Relaxed structures: Fm-3m BaS(100) on P-4m2 HgCdTe2(001) [zincblende (100)]

2 cells of BaS(100) on 2 of HgCdTe2(001), with [010] along [110]; the film is strained by +2.0% and +2.0% in the plane and −0.5% along its normal. The learned potential PET-MAD placed the film on the substrate, for up to three pairs of terminations. DFT then relaxed up to 6 Å on each side of the interface, with the rest of the substrate held and the rest of the film rigid, and the same atoms of each slab alone.

The strained slab of Fm-3m BaS(100) alone (12 Ba and 12 S atoms), relaxed in r2SCAN+rVV10:
24
Lattice="4.6089 4.6089 0 -4.6089 4.6089 0 0 0 28.8" pbc="T T F"
S -0.005 3.74 6.51
Ba -2.308 6.041 6.51
Ba 2.301 6.041 6.51
S -0.005 8.348 6.51
Ba -0.006 3.739 9.621
S -2.312 6.047 9.616
S 2.297 6.047 9.616
Ba -0.006 8.348 9.621
S -0.006 3.737 12.812
Ba -2.311 6.042 12.812
Ba 2.298 6.042 12.812
S -0.006 8.346 12.812
Ba -0.006 3.737 15.99
S -2.311 6.042 15.99
S 2.298 6.042 15.99
Ba -0.006 8.346 15.99
S -0.007 3.742 19.184
Ba -2.306 6.046 19.179
Ba 2.303 6.046 19.179
S -0.007 8.351 19.184
Ba -0.004 3.737 22.284
S -2.31 6.043 22.29
S 2.299 6.043 22.29
Ba -0.004 8.346 22.284
